Relaxed structures from a DFT study of interstitial O near the interface of amorphous HfO2 on amorphous SiO2

They can include metastable forms and reference structures, such as a clean host or a free molecule. Learned potentials proposed many of the starting structures, and made any amorphous part.

A periodic cell (Hf40O151Si35, charge +2), relaxed in r2SCAN:
226
Lattice="11 0 0 0 11 0 0 0 24.3671" pbc="T T T"
Hf 8.106 7.419 0.109
Si 8.019 2.364 0.163
Hf 3.283 10.672 0.241
O 1.072 3.192 0.531
O 1.014 8.436 0.733
O 7.151 1.226 1.005
Hf 4.465 7.674 1.013
O 9.257 2.87 1.12
Hf 10.509 4.621 1.141
O 1.507 0.226 1.331
O 6.369 8.114 1.308
Hf 10.792 10.125 1.255
O 8.707 5.889 1.513
O 9.078 8.767 1.454
Hf 7.312 10.122 1.548
O 3.957 0.89 1.845
Hf 2.281 2.081 1.926
O 3.466 9.338 1.88
O 9.332 0.251 2.117
O 0.613 5.798 2.331
O 3.449 6.722 2.456
O 4.006 3.377 2.563
Hf 5.585 1.961 2.741
O 0.289 2.023 2.89
O 5.795 10.818 2.934
O 7.295 3.067 2.998
O 0.203 9.113 3.033
Hf 1.606 7.596 3.139
Hf 9.08 1.995 3.17
Hf 7.856 5.075 3.23
O 1.082 3.194 3.34
O 9.708 4.164 3.308
O 7.6 9.258 3.371
Hf 9.344 8.324 3.508
Hf 3.635 10.48 3.541
O 5.957 5.585 3.634
Hf 4.023 5.151 3.702
O 2.441 1.053 3.888
O 8.081 0.679 4.385
Hf 0.257 5.05 4.395
O 8.337 6.711 4.366
O 2.732 8.745 4.41
O 2.161 5.918 4.507
O 10.912 7.116 4.462
O 5.292 1.709 4.64
Hf 6.588 10.151 4.891
Hf 1.127 1.921 5.17
O 9.982 2.295 5.168
O 4.599 10.229 5.245
O 3.855 3.89 5.303
O 6.085 8.203 5.419
O 9.309 9.125 5.38
O 7.602 4.472 5.483
O 4.439 6.296 5.577
O 1.275 3.898 5.724
O 0.276 0.145 5.771
Hf 6.517 6.257 5.796
Hf 9.172 0.318 6.098
O 10.136 5.318 6.091
Hf 4.064 8.397 6.139
Hf 9.828 7.329 6.31
Hf 4.45 2.258 6.402
Hf 9.036 3.608 6.616
Hf 2.748 5.17 6.588
O 2.431 1.668 6.682
O 7.261 10.658 6.704
O 8.022 6.884 7.097
O 8.358 1.823 7.165
O 0.481 8.032 7.157
O 3.119 7.042 7.429
O 2.746 9.76 7.353
Hf 0.783 10.061 7.377
O 4.881 0.597 7.542
O 5.932 2.932 7.602
O 9.742 10.352 7.816
O 10.993 3.077 7.946
O 3.431 3.714 7.924
O 5.058 8.764 7.88
O 1.262 5.492 8.015
O 5.849 5.813 8.029
Hf 6.749 1.011 8.271
O 8.765 4.268 8.497
Hf 1.806 2.271 8.594
O 0.838 0.518 8.768
Hf 1.683 7.394 8.826
Hf 7.796 6.092 8.985
Hf 4.023 10.358 8.96
Hf 10.805 4.645 9.22
O 9.812 6.538 9.186
Hf 5.099 4.048 9.261
Hf 4.903 7.398 9.344
O 3.333 1.295 9.501
O 0.438 8.965 9.544
O 6.084 10.474 9.597
O 8.416 1.195 9.668
O 3.182 8.503 9.657
O 6.933 7.655 9.8
Hf 10.02 10.883 9.794
O 3.787 5.81 9.902
O 5.956 2.248 10.047
O 6.839 4.699 10.205
O 1.356 3.54 10.265
O 1.054 6.265 10.495
Hf 7.949 2.985 10.602
O 9.053 9.299 10.665
O 9.826 3.753 10.887
Hf 10.41 7.713 10.882
O 3.968 3.66 11.007
Hf 7.04 9.385 11.035
O 10.785 0.939 11.213
O 3.879 10.595 11.249
O 5.112 8.341 11.278
Hf 4.166 1.682 11.413
Hf 2.586 5.089 11.483
O 8.959 6.662 11.834
Hf 0.236 2.662 11.941
O 7.368 10.959 12.135
Si 4.173 9.316 12.2
O 2.339 1.903 12.327
O 7.83 2.509 12.458
O 0.36 7.92 12.555
O 5.422 1.585 12.897
Si 6.995 1.234 13.048
O 1.07 4.382 12.966
O 3.49 5.937 13.004
O 7.28 8.237 12.964
O 2.934 8.704 13.024
Si 8.401 7.058 13.285
O 5.245 9.768 13.365
Si 1.847 1.444 13.846
O 0.326 1.953 13.807
O 1.976 10.872 13.985
O 7.717 5.852 14.101
Si 0.074 7.635 14.116
Si 6.18 8.699 14.14
O 9.691 4.201 14.226
O 9.464 7.784 14.272
Si 0.283 4.603 14.432
Si 4.344 6.069 14.373
O 5.377 7.337 14.374
Si 2.314 9.371 14.386
O 7.438 0.953 14.567
O 5.088 4.639 14.58
O 0.481 6.182 14.649
O 2.83 2.17 14.875
O 0.968 8.687 14.937
Si 8.422 4.771 15.099
O 7.051 9.42 15.288
O 3.417 9.325 15.564
O 7.254 3.802 15.688
Si 7.657 10.893 15.743
O 0.735 3.904 15.809
O 3.529 6.33 15.765
Si 5.641 3.923 15.936
O 4.995 2.465 16.226
O 9.207 10.927 16.229
Si 3.451 2.017 16.361
O 9.114 5.477 16.374
O 0.352 1.427 16.815
O 3.191 0.534 16.912
O 6.799 0.339 17.033
Si 0.946 2.943 17.091
Si 3.401 9.958 17.053
O 5.121 4.821 17.203
Si 4.32 6.245 17.192
O 2.547 2.938 17.34
O 5.528 7.318 17.341
Si 10.058 0.636 17.42
O 4.803 9.779 17.772
Si 9.025 5.669 17.967
O 2.36 9.136 17.977
Si 6.209 10.388 18.177
O 9.217 1.757 18.26
O 3.267 6.603 18.372
O 7.811 6.599 18.363
O 7.155 9.096 18.424
O 0.225 3.447 18.453
O 10.388 6.37 18.469
Si 6.592 7.58 18.531
O 10.426 10.512 18.533
O 8.763 4.276 18.737
Si 9.766 3.065 19.055
Si 2.648 7.954 19.057
O 6.04 0.215 19.539
Si 10.748 7.135 19.833
O 1.281 7.583 19.785
O 5.957 7.294 19.997
Si 9.915 10.056 19.999
O 9.825 8.451 20.055
O 3.659 8.529 20.21
O 8.498 10.7 20.432
Si 7.125 0.509 20.675
O 7.363 2.092 20.749
O 9.821 2.84 20.678
Si 4.811 7.747 21.028
O 10.503 6.141 21.104
O 0.001 10.571 21.101
Si 8.504 2.819 21.62
O 4.078 6.483 21.717
O 7.967 4.294 21.989
O 6.477 0.11 22.098
O 5.519 8.652 22.187
O 2.093 3.713 22.355
O 5.312 4.335 22.52
Si 0.333 10.977 22.603
O 0.746 1.539 22.686
Si 10.688 6.534 22.654
O 1.137 7.33 22.693
Si 4.142 5.387 22.886
Si 6.196 9.85 23.022
O 8.649 2.022 23.062
Si 6.81 4.624 23.069
O 1.701 10.075 23.074
O 9.564 7.545 23.191
O 2.687 4.699 23.273
Si 1.688 2.574 23.475
O 6.994 6.151 23.5
Si 1.711 8.458 23.641
O 10.653 5.281 23.695
O 10.295 10.569 23.74
O 3.313 8.532 23.881
O 7.526 9.41 23.854
O 2.931 1.735 24.132
O 4.412 6.045 24.327
O 5.244 10.341 24.266
O 7.005 3.626 24.36

A periodic cell (Hf40O151Si35, charge +1, net moment 1 μB), relaxed in r2SCAN:
226
Lattice="11 0 0 0 11 0 0 0 24.3671" pbc="T T T"
O 7.008 3.632 0.139
O 2.397 6.022 0.077
Hf 3.347 10.813 0.128
Si 8.011 2.338 0.208
Hf 8.013 7.306 0.229
O 1.324 3.223 0.508
O 0.939 8.7 0.74
O 7.043 1.208 0.916
Hf 4.384 7.744 0.934
O 9.332 2.762 1.092
Hf 10.594 4.57 1.149
O 1.687 0.326 1.186
O 6.273 8.05 1.319
O 9.032 8.648 1.428
O 8.734 5.754 1.484
Hf 7.291 10.079 1.498
Hf 10.88 10.457 1.466
O 3.998 0.941 1.796
O 3.522 9.316 1.828
O 9.028 0.115 2.019
Hf 2.241 2.113 2.108
O 0.667 5.838 2.254
O 3.539 6.707 2.402
O 4.158 3.404 2.514
Hf 5.656 1.966 2.69
O 0.168 1.313 2.859
O 5.831 10.806 2.917
O 7.394 2.995 2.973
Hf 9.249 1.866 3.14
Hf 1.612 7.635 3.135
O 0.203 9.175 3.058
O 9.841 4.095 3.237
Hf 7.932 4.949 3.271
O 7.556 9.17 3.338
O 1.473 3.422 3.409
Hf 9.342 8.309 3.45
Hf 3.747 10.467 3.49
O 6.02 5.51 3.649
Hf 4.052 5.118 3.687
O 2.549 1.002 3.91
Hf 0.411 4.987 4.328
O 8.382 6.679 4.34
O 8.178 0.601 4.386
O 10.95 7.101 4.375
O 2.795 8.744 4.364
O 2.225 5.977 4.522
O 5.35 1.695 4.613
Hf 6.664 10.121 4.873
Hf 1.145 1.957 5.038
O 10.034 2.298 5.164
O 4.67 10.193 5.219
O 3.898 3.885 5.304
O 9.307 9.1 5.347
O 7.69 4.43 5.447
O 6.152 8.179 5.444
O 4.498 6.287 5.57
O 0.315 0.148 5.728
Hf 6.566 6.233 5.736
O 1.303 3.882 5.813
O 10.21 5.295 6.019
Hf 9.223 0.312 6.095
Hf 4.12 8.371 6.119
Hf 9.864 7.291 6.225
Hf 4.474 2.216 6.349
O 2.451 1.653 6.621
Hf 9.132 3.599 6.598
Hf 2.776 5.152 6.585
O 7.308 10.642 6.71
O 8.083 6.815 7.068
O 0.491 8.02 7.131
O 8.4 1.823 7.152
O 2.79 9.73 7.325
Hf 0.832 10.06 7.293
O 3.143 7.031 7.417
O 4.909 0.569 7.524
O 5.947 2.898 7.582
O 9.801 10.313 7.792
O 3.454 3.693 7.922
O 5.091 8.739 7.874
O 0.009 3.055 7.979
O 1.284 5.487 8.033
O 5.868 5.785 8.037
Hf 6.786 0.988 8.237
Hf 1.841 2.252 8.518
O 8.811 4.254 8.484
O 0.892 0.482 8.719
Hf 1.696 7.393 8.803
Hf 4.044 10.341 8.935
Hf 7.818 6.053 8.957
Hf 5.135 4.016 9.232
Hf 10.836 4.63 9.236
O 9.821 6.501 9.242
Hf 4.926 7.376 9.334
O 3.35 1.276 9.486
O 3.206 8.488 9.646
O 0.452 8.941 9.562
O 6.107 10.448 9.585
O 8.449 1.142 9.655
O 6.955 7.612 9.806
Hf 10.085 10.827 9.759
O 3.811 5.79 9.895
O 5.985 2.213 10.037
O 6.883 4.65 10.188
O 1.397 3.525 10.262
O 1.087 6.263 10.503
Hf 7.981 2.931 10.589
O 9.075 9.277 10.659
O 9.853 3.709 10.892
Hf 10.43 7.688 10.89
O 4.006 3.64 10.991
Hf 7.065 9.362 11.003
O 10.84 0.902 11.177
O 5.133 8.329 11.287
O 3.898 10.58 11.251
Hf 4.197 1.665 11.385
Hf 2.609 5.063 11.443
Hf 0.281 2.625 11.908
O 8.992 6.649 11.887
Si 4.191 9.306 12.202
O 7.355 10.91 12.154
O 2.382 1.894 12.337
O 7.847 2.458 12.45
O 0.373 7.935 12.568
O 5.429 1.567 12.899
Si 6.997 1.199 13.049
O 1.061 4.36 12.964
O 3.504 5.921 12.976
O 7.281 8.222 12.98
O 2.948 8.699 13.034
Si 8.414 7.064 13.317
O 5.234 9.751 13.399
Si 1.87 1.447 13.848
O 0.341 1.926 13.788
O 2.021 10.878 14.02
O 7.721 5.867 14.147
Si 0.08 7.638 14.12
Si 6.178 8.678 14.148
O 9.669 4.177 14.23
O 9.473 7.806 14.302
Si 0.264 4.589 14.413
Si 4.33 6.053 14.351
O 5.372 7.316 14.4
Si 2.333 9.365 14.396
O 7.429 0.922 14.58
O 5.069 4.623 14.588
O 0.46 6.17 14.636
O 2.806 2.209 14.899
O 0.987 8.678 14.948
Si 8.419 4.761 15.115
O 7.046 9.386 15.314
O 3.413 9.316 15.6
O 7.231 3.819 15.728
O 3.466 6.311 15.72
O 0.704 3.91 15.812
Si 7.631 10.868 15.764
Si 5.613 3.935 15.959
O 4.941 2.493 16.298
O 9.166 10.931 16.303
Si 3.389 2.04 16.395
O 9.161 5.444 16.379
O 3.089 0.547 16.908
O 0.273 1.472 16.872
O 6.753 0.305 17.042
Si 0.874 2.984 17.12
Si 3.34 9.975 17.074
O 5.094 4.876 17.199
Si 4.212 6.251 17.166
O 2.477 2.952 17.384
O 5.324 7.41 17.39
Si 9.983 0.688 17.488
Si 8.949 5.747 17.94
O 4.711 9.867 17.851
O 2.319 9.121 17.998
O 7.665 6.648 18.13
Si 6.136 10.428 18.227
O 9.123 1.834 18.287
O 3.111 6.532 18.327
O 0.126 3.521 18.467
O 10.233 6.536 18.502
Si 6.457 7.574 18.531
O 7.002 9.099 18.569
O 10.372 10.603 18.633
O 8.67 4.385 18.76
Si 2.582 7.906 19.046
Si 9.656 3.156 19.072
O 5.983 0.348 19.525
O 1.22 7.598 19.8
Si 10.672 7.218 19.889
O 5.908 7.102 19.994
Si 9.867 10.181 20.115
O 3.637 8.371 20.212
O 9.829 8.569 20.211
O 8.412 10.792 20.453
Si 7.019 0.549 20.724
O 9.642 2.961 20.699
O 7.184 2.139 20.887
Si 4.756 7.546 21.031
O 10.476 6.144 21.098
O 10.878 10.802 21.22
O 3.986 6.215 21.631
Si 8.352 2.918 21.678
O 7.783 4.382 22.111
O 6.338 10.945 22.054
O 5.458 8.429 22.212
O 0.886 1.79 22.621
O 2.545 3.991 22.567
Si 3.829 4.958 22.608
Si 0.366 0.238 22.681
O 5.187 4.137 22.715
Si 10.585 6.519 22.669
O 0.897 7.526 22.726
Si 6.17 9.672 22.997
O 1.693 10.224 23.012
O 8.581 2.081 23.066
O 9.271 7.297 23.128
Si 6.653 4.613 23.259
Si 1.968 2.696 23.421
Si 1.587 8.636 23.642
O 10.728 5.256 23.685
O 3.196 1.708 23.791
O 6.548 6.121 23.779
O 3.208 8.542 23.788
O 7.52 9.284 23.8
O 10.404 10.915 23.91
O 3.699 5.805 24.158
O 5.263 10.144 24.278

A periodic cell (Hf40O151Si35), relaxed in r2SCAN:
226
Lattice="11 0 0 0 11 0 0 0 24.3671" pbc="T T T"
O 7.08 3.768 0.035
O 1.231 2.684 0.096
Hf 8.078 7.402 0.132
Si 7.988 2.423 0.179
Hf 3.37 10.726 0.159
O 0.818 8.69 0.572
O 6.988 1.338 0.922
Hf 4.368 7.547 0.913
O 1.469 3.807 1.02
O 9.303 2.871 1.076
O 1.695 0.205 1.183
Hf 10.492 4.73 1.201
O 6.284 7.989 1.206
Hf 10.815 10.419 1.309
O 9.056 8.762 1.398
Hf 7.241 10.123 1.459
O 8.709 5.907 1.551
O 3.916 1.007 1.797
O 8.986 0.194 1.899
O 3.525 9.257 1.884
Hf 2.063 2.065 2.121
O 0.614 5.918 2.346
O 3.425 6.691 2.465
O 4.213 3.466 2.586
O 0.129 1.366 2.706
Hf 5.623 2.011 2.678
O 5.791 10.844 2.889
O 7.37 3.056 2.976
O 0.196 9.179 2.98
Hf 9.232 1.912 3.073
Hf 1.613 7.66 3.206
O 9.808 4.15 3.262
Hf 7.894 5.003 3.287
O 7.535 9.197 3.291
Hf 9.335 8.329 3.412
Hf 3.699 10.478 3.46
O 1.462 3.386 3.574
Hf 4.034 5.137 3.711
O 5.996 5.59 3.673
O 2.477 0.996 3.928
O 8.191 0.628 4.333
Hf 0.399 5.001 4.385
O 8.361 6.726 4.377
O 10.927 7.151 4.43
O 2.742 8.781 4.456
O 5.375 1.714 4.634
O 2.199 5.99 4.608
Hf 6.641 10.171 4.824
Hf 1.167 2.01 5.123
O 10.041 2.33 5.153
O 4.651 10.222 5.192
O 9.292 9.148 5.31
O 3.906 3.923 5.364
O 6.144 8.236 5.441
O 7.658 4.467 5.457
O 4.487 6.344 5.605
O 0.308 0.17 5.717
Hf 6.551 6.296 5.733
O 1.292 3.927 5.924
Hf 9.219 0.336 6.053
O 10.182 5.328 6.057
Hf 4.11 8.419 6.127
Hf 9.834 7.342 6.22
Hf 4.501 2.24 6.353
Hf 9.099 3.624 6.58
Hf 2.78 5.189 6.624
O 2.479 1.673 6.663
O 7.293 10.682 6.669
O 8.402 1.837 7.139
O 8.057 6.854 7.088
O 0.468 8.054 7.152
O 2.783 9.758 7.349
Hf 0.827 10.092 7.277
O 4.907 0.589 7.541
O 3.157 7.065 7.474
O 5.96 2.913 7.608
O 9.792 10.341 7.776
O 5.089 8.776 7.889
O 0.005 3.055 8.02
O 3.45 3.72 7.976
O 1.277 5.527 8.073
O 5.844 5.796 8.071
Hf 6.794 0.992 8.224
Hf 1.847 2.281 8.543
O 8.801 4.27 8.477
O 0.892 0.496 8.717
Hf 1.677 7.434 8.821
Hf 4.04 10.364 8.948
Hf 7.803 6.063 8.963
Hf 10.824 4.648 9.237
Hf 5.125 4.032 9.26
O 9.803 6.516 9.267
Hf 4.906 7.392 9.326
O 3.342 1.293 9.512
O 8.439 1.152 9.65
O 0.428 8.971 9.595
O 6.114 10.467 9.589
O 3.192 8.519 9.671
Hf 10.088 10.831 9.747
O 6.938 7.625 9.809
O 3.812 5.81 9.941
O 5.969 2.227 10.066
O 6.887 4.658 10.207
O 1.392 3.558 10.287
O 1.082 6.301 10.529
Hf 7.974 2.934 10.59
O 9.062 9.291 10.666
O 9.839 3.73 10.899
Hf 10.412 7.698 10.907
O 3.994 3.659 11.028
Hf 7.053 9.371 11
O 10.817 0.928 11.167
O 5.125 8.338 11.289
O 3.906 10.598 11.263
Hf 4.196 1.683 11.401
Hf 2.599 5.092 11.464
Hf 0.269 2.645 11.905
O 8.973 6.649 11.894
Si 4.176 9.31 12.199
O 7.335 10.908 12.172
O 2.362 1.885 12.336
O 7.846 2.456 12.453
O 0.341 7.92 12.6
O 5.423 1.581 12.921
O 1.047 4.368 12.982
O 3.479 5.925 13.026
O 7.262 8.214 12.983
O 2.915 8.702 13.005
Si 6.989 1.206 13.056
Si 8.388 7.051 13.322
O 5.208 9.743 13.41
Si 1.839 1.428 13.837
O 0.322 1.942 13.787
O 1.936 10.854 13.995
O 7.697 5.842 14.135
Si 0.049 7.615 14.148
Si 6.162 8.675 14.149
O 9.659 4.17 14.26
O 9.441 7.779 14.326
Si 0.256 4.573 14.434
Si 4.326 6.048 14.389
O 5.366 7.312 14.42
Si 2.291 9.351 14.37
O 7.42 0.932 14.588
O 5.064 4.612 14.604
O 0.439 6.154 14.677
O 2.808 2.143 14.892
O 0.965 8.655 14.964
Si 8.398 4.755 15.123
O 7.042 9.389 15.302
O 3.393 9.309 15.55
O 7.228 3.787 15.72
Si 7.663 10.856 15.743
O 0.71 3.88 15.822
O 3.498 6.298 15.778
Si 5.613 3.892 15.956
O 9.223 10.899 16.202
O 4.967 2.431 16.253
Si 3.418 1.987 16.377
O 9.089 5.468 16.395
O 0.336 1.406 16.832
O 3.137 0.507 16.929
Si 3.381 9.93 17.039
O 6.856 0.279 17.071
Si 0.916 2.925 17.105
O 5.083 4.787 17.222
Si 4.254 6.196 17.219
Si 10.033 0.616 17.418
O 2.52 2.917 17.357
O 5.426 7.292 17.438
O 4.805 9.78 17.704
Si 8.979 5.668 17.984
O 2.376 9.089 17.982
O 9.182 1.751 18.23
Si 6.189 10.358 18.196
O 3.161 6.513 18.374
O 7.734 6.565 18.353
O 0.189 3.426 18.468
O 10.316 6.404 18.493
O 7.062 9.039 18.545
O 10.371 10.494 18.539
Si 6.51 7.518 18.618
O 8.729 4.266 18.738
Si 9.719 3.045 19.056
Si 2.615 7.897 19.064
O 5.969 0.246 19.508
O 1.227 7.606 19.776
Si 10.698 7.153 19.865
Si 9.861 10.085 20.027
O 5.915 7.146 20.079
O 9.79 8.476 20.112
O 3.652 8.412 20.214
O 8.422 10.72 20.393
Si 7.037 0.496 20.677
O 9.726 2.809 20.672
O 7.253 2.08 20.785
O 10.501 6.125 21.107
Si 4.732 7.578 21.095
O 10.917 10.668 21.101
Si 8.408 2.832 21.626
O 3.946 6.29 21.683
O 7.907 4.328 21.959
O 6.366 10.977 22.041
O 1.188 1.657 22.22
O 5.416 8.515 22.25
Si 0.509 0.184 22.495
O 5.307 4.258 22.56
O 2.739 3.997 22.656
Si 10.682 6.531 22.668
O 1.108 7.364 22.681
Si 3.956 5.117 22.818
O 1.764 10.128 22.884
Si 6.173 9.73 23.011
O 8.552 2.048 23.055
Si 2.262 2.514 23.091
Si 6.777 4.677 23.077
O 9.501 7.485 23.156
O 3.41 1.489 23.534
O 6.865 6.213 23.471
Si 1.63 8.583 23.57
O 10.699 5.275 23.698
O 10.548 0.062 23.765
O 7.558 9.349 23.764
O 3.232 8.55 23.877
O 4 5.862 24.246
O 5.35 10.236 24.336

A periodic cell (Hf40O151Si35, charge -1, net moment 1 μB), relaxed in r2SCAN:
226
Lattice="11 0 0 0 11 0 0 0 24.3671" pbc="T T T"
O 7.017 3.693 0.063
Hf 7.992 7.4 0.095
Hf 3.388 10.855 0.099
Si 7.971 2.373 0.185
O 5.29 10.034 0.291
O 0.717 8.742 0.532
O 1.173 3.296 0.581
O 6.985 1.26 0.914
Hf 4.345 7.654 0.94
O 9.282 2.809 1.082
O 1.649 0.284 1.155
Hf 10.58 4.651 1.152
O 6.265 7.853 1.347
O 9.01 8.713 1.388
Hf 10.823 10.431 1.354
O 8.725 5.822 1.47
Hf 7.227 10.043 1.477
O 3.99 0.86 1.857
O 8.993 0.152 1.968
Hf 2.229 2.08 2.031
O 3.256 9.149 2.023
O 0.664 5.885 2.282
O 4.184 3.358 2.527
O 3.475 6.654 2.481
Hf 5.659 1.936 2.703
O 0.169 1.381 2.863
O 7.373 3.014 2.971
O 0.21 9.154 2.978
O 5.813 10.774 2.962
Hf 9.239 1.874 3.083
O 9.824 4.13 3.229
Hf 7.916 4.98 3.17
Hf 1.704 7.686 3.193
O 7.557 9.139 3.323
O 1.532 3.448 3.404
Hf 9.357 8.285 3.38
Hf 3.714 10.434 3.494
Hf 4.028 5.065 3.674
O 5.997 5.48 3.657
O 2.539 0.99 3.895
Hf 0.415 5.007 4.309
O 8.359 6.658 4.314
O 8.171 0.599 4.363
O 10.941 7.119 4.393
O 2.223 5.97 4.593
O 2.711 8.745 4.574
O 5.378 1.686 4.651
Hf 6.67 10.098 4.852
Hf 1.137 1.982 4.972
O 10.016 2.304 5.152
O 4.673 10.162 5.228
O 3.893 3.87 5.338
O 9.3 9.095 5.301
O 7.66 4.41 5.462
O 6.162 8.169 5.455
O 4.506 6.274 5.594
O 0.304 0.155 5.66
Hf 6.572 6.214 5.673
O 1.284 3.872 5.821
O 10.202 5.297 6.01
Hf 9.219 0.329 6.056
Hf 4.139 8.35 6.143
Hf 9.854 7.305 6.189
Hf 4.473 2.191 6.347
O 2.444 1.629 6.602
Hf 9.114 3.609 6.553
Hf 2.765 5.148 6.581
O 7.316 10.638 6.704
O 8.077 6.787 7.058
O 0.471 8.03 7.143
O 8.406 1.82 7.152
Hf 0.85 10.07 7.198
O 2.792 9.698 7.382
O 4.907 0.546 7.549
O 3.167 7.008 7.466
O 5.941 2.872 7.607
O 9.83 10.299 7.751
O 3.438 3.677 7.948
O 5.102 8.73 7.914
O 0.028 3.032 8.012
O 1.264 5.502 8.044
O 5.843 5.757 8.094
Hf 6.799 0.96 8.224
Hf 1.848 2.231 8.486
O 8.831 4.247 8.463
O 0.909 0.443 8.672
Hf 1.687 7.41 8.803
Hf 7.809 6.018 8.936
Hf 4.043 10.321 8.955
Hf 5.134 3.996 9.239
Hf 10.835 4.615 9.234
O 9.796 6.475 9.305
Hf 4.928 7.352 9.35
O 3.337 1.254 9.506
O 0.436 8.93 9.611
O 6.126 10.43 9.605
O 8.451 1.098 9.656
O 3.207 8.465 9.69
Hf 10.124 10.774 9.719
O 6.963 7.575 9.835
O 3.818 5.767 9.93
O 5.978 2.182 10.066
O 6.907 4.599 10.192
O 1.406 3.527 10.276
O 1.095 6.272 10.52
Hf 7.982 2.876 10.601
O 9.076 9.259 10.666
O 9.847 3.677 10.897
Hf 10.426 7.664 10.919
O 4.01 3.623 11.015
Hf 7.075 9.345 11.007
O 10.859 0.889 11.128
O 5.152 8.31 11.316
O 3.911 10.562 11.268
Hf 4.211 1.651 11.38
Hf 2.608 5.051 11.438
Hf 0.294 2.601 11.882
O 9.008 6.646 11.973
Si 4.199 9.287 12.213
O 7.346 10.869 12.211
O 2.386 1.866 12.334
O 7.847 2.412 12.472
O 0.363 7.956 12.604
O 5.419 1.548 12.921
O 1.046 4.342 12.965
O 3.503 5.899 12.992
O 7.285 8.226 13.039
O 2.947 8.677 13.033
Si 6.981 1.17 13.085
Si 8.422 7.08 13.388
O 5.216 9.739 13.431
Si 1.864 1.42 13.837
O 0.337 1.903 13.771
O 1.995 10.85 14.018
Si 0.081 7.637 14.149
O 7.734 5.887 14.23
Si 6.164 8.679 14.187
O 9.659 4.16 14.258
Si 0.257 4.573 14.408
Si 4.332 6.036 14.361
O 5.364 7.307 14.427
O 9.481 7.831 14.369
Si 2.342 9.344 14.396
O 7.368 0.919 14.64
O 5.089 4.611 14.594
O 0.441 6.155 14.634
O 2.81 2.172 14.89
O 1.017 8.645 14.985
Si 8.432 4.755 15.164
O 7.008 9.398 15.37
O 3.445 9.313 15.578
O 3.459 6.275 15.726
O 7.239 3.809 15.761
O 0.728 3.9 15.8
Si 7.624 10.869 15.823
Si 5.618 3.913 15.965
O 4.956 2.459 16.277
O 9.19 10.937 16.27
Si 3.402 2.01 16.382
O 9.195 5.407 16.429
O 0.304 1.465 16.845
O 3.095 0.524 16.907
Si 0.901 2.975 17.109
Si 3.377 9.953 17.061
O 6.849 0.289 17.177
O 5.074 4.834 17.206
Si 4.186 6.206 17.183
O 2.505 2.941 17.365
O 5.277 7.375 17.436
Si 10.011 0.685 17.463
O 4.769 9.871 17.79
Si 8.935 5.734 17.982
O 2.364 9.082 17.965
O 7.58 6.536 18.113
O 9.164 1.843 18.251
O 3.069 6.473 18.322
Si 6.173 10.366 18.306
O 0.167 3.511 18.46
O 10.162 6.61 18.533
Si 6.423 7.505 18.578
O 7.018 9.011 18.577
O 10.4 10.6 18.602
O 8.72 4.372 18.811
Si 2.606 7.877 19.036
Si 9.704 3.134 19.082
O 5.945 0.17 19.672
O 1.228 7.595 19.76
Si 10.682 7.253 19.914
O 5.899 7.066 20.046
Si 9.911 10.239 20.114
O 3.676 8.369 20.157
O 9.916 8.635 20.27
O 8.42 10.767 20.391
O 9.694 2.899 20.695
Si 7.048 0.504 20.791
O 7.231 2.099 20.789
O 10.482 6.178 21.11
Si 4.733 7.544 21.08
O 10.883 10.992 21.163
Si 8.363 2.879 21.635
O 3.913 6.278 21.666
O 7.777 4.337 21.983
O 5.441 8.435 22.238
O 6.579 0.043 22.254
O 4.328 10.656 22.539
Si 0.403 0.369 22.643
O 1.016 1.893 22.621
O 1.057 7.504 22.637
O 5.164 4.238 22.68
Si 10.675 6.598 22.673
O 2.554 4.183 22.791
Si 3.857 5.189 22.878
O 1.653 10.282 22.919
O 8.555 2.086 23.048
Si 6.663 4.632 23.138
O 9.432 7.474 23.141
Si 5.874 9.801 23.06
Si 1.957 2.867 23.53
O 6.765 6.163 23.528
Si 1.566 8.716 23.555
O 10.772 5.339 23.694
O 10.396 0.09 23.845
O 7.338 9.284 23.817
O 3.159 8.685 23.891
O 3.125 1.929 24.164
O 3.928 6.002 24.264
